Relaxed point defects in CdSb2S4 (C2/m)

Each is one defect in a periodic cell, named by the atoms that it adds and removes. Nearby atoms may have rearranged, and its site needn't be the most stable one. Unless it was free, the lattice is the bulk crystal's, which may come from another functional.

One Sb vacancy (Cd10S40Sb19, net moment 1 μB), relaxed in r2SCAN+rVV10:
69
Lattice="6.5271 9.679 0.123 0 -19.3579 0 19.5707 19.3579 -13.2306" pbc="T T T"
Cd 19.564 7.734 -13.182
Cd 19.564 11.623 -13.182
Cd 26.066 13.56 -13.097
Cd 26.066 25.156 -13.097
S 21.456 9.679 -12.682
S 21.408 17.428 -12.709
S 21.408 21.288 -12.709
S 21.414 5.787 -12.648
S 21.414 13.571 -12.648
Sb 23.264 19.358 -11.493
Sb 23.322 7.787 -11.366
Sb 23.322 11.571 -11.366
Sb 23.26 15.464 -11.362
Sb 23.26 23.252 -11.362
S 18.386 3.907 -10.861
S 18.366 7.746 -10.898
S 18.366 11.612 -10.898
S 18.386 15.451 -10.861
S 18.439 19.358 -10.87
S 15.291 0 -9.013
S 15.198 3.783 -8.928
S 15.198 15.575 -8.928
S 15.167 8.683 -8.839
S 15.167 10.675 -8.839
Sb 13.666 -1.885 -8.318
Sb 13.666 1.885 -8.318
Sb 13.507 5.712 -8.203
Sb 13.507 13.646 -8.203
S 11.8 -4.056 -7.354
S 11.8 4.056 -7.354
S 11.733 7.741 -7.196
S 11.733 11.617 -7.196
S 11.568 0 -7.147
Cd 9.851 -5.914 -6.624
Cd 9.851 5.914 -6.624
Cd 16.455 19.358 -6.606
Cd 16.088 7.988 -6.432
Cd 16.088 11.37 -6.432
S 14.538 -1.85 -5.979
S 14.538 1.85 -5.979
S 14.698 5.854 -6.042
S 14.698 13.504 -6.042
S 7.987 0 -5.284
Sb 12.607 0 -4.901
Sb 12.616 7.817 -4.865
Sb 12.616 11.541 -4.865
Sb 12.484 -3.939 -4.817
Sb 12.484 3.939 -4.817
S 10.957 -2.036 -4.287
S 10.957 2.036 -4.287
S 10.834 -5.679 -4.179
S 10.834 5.679 -4.179
S 10.969 9.679 -4.234
S 7.627 -5.8 -2.224
S 7.625 -1.948 -2.169
S 7.625 1.948 -2.169
S 7.627 5.8 -2.224
S 7.672 9.679 -2.246
Sb 2.701 -9.679 -1.805
Sb 2.765 -1.942 -1.772
Sb 2.765 1.942 -1.772
Sb 2.781 -13.564 -1.722
Sb 2.781 -5.794 -1.722
S 4.672 0 -0.535
S 4.656 -11.633 -0.445
S 4.656 -7.725 -0.445
S 4.607 -3.878 -0.429
S 4.607 3.878 -0.429
Cd 6.492 -9.679 0.108
